Relaxed structures: PtTe2 on PbI2

In the stack, the two sheets are strained by up to about 3% to share a cell.

The stack (I14Pb7Pt9Te18), relaxed in r2SCAN+rVV10:
48
Lattice="11.98 0 0 -5.99 10.375 0 0 0 24.3649" pbc="T T F"
I 5.135 0.989 6.981
I 0.856 2.47 6.983
I 8.557 3.953 6.982
I 4.279 5.433 6.982
I 0 6.916 6.979
I -4.28 8.399 6.981
I 3.423 9.881 6.981
Pb 7.697 1.482 8.883
Pb 3.425 2.968 8.883
Pb -0.858 4.449 8.881
Pb 6.847 5.926 8.887
Pb 2.567 7.41 8.884
Pb -1.709 8.892 8.884
Pb -5.989 10.373 8.875
I 2.572 0.479 10.775
I 10.269 1.991 10.768
I 5.993 3.46 10.801
I 1.724 4.941 10.791
I -2.568 6.422 10.799
I 5.119 7.9 10.786
I 0.851 9.39 10.8
Te 2.302 1.333 14.586
Te 6.3 1.323 14.564
Te 10.294 1.313 14.591
Te 0.3 4.779 14.574
Te 4.302 4.783 14.564
Te 8.294 4.776 14.565
Te -1.686 8.244 14.564
Te 2.313 8.236 14.566
Te 6.31 8.243 14.578
Pt 0.312 0.17 15.971
Pt 4.303 0.171 15.958
Pt 8.294 0.167 15.961
Pt -1.689 3.626 15.963
Pt 2.304 3.634 15.963
Pt 6.299 3.628 15.955
Pt -3.681 7.085 15.958
Pt 0.311 7.088 15.954
Pt 4.306 7.087 15.958
Te 4.303 2.477 17.346
Te 8.292 2.474 17.348
Te -1.684 5.935 17.345
Te 2.307 5.94 17.347
Te 6.302 5.932 17.346
Te -3.678 9.389 17.35
Te 0.307 9.391 17.347
Te 0.31 2.479 17.352
Te 4.301 9.39 17.351
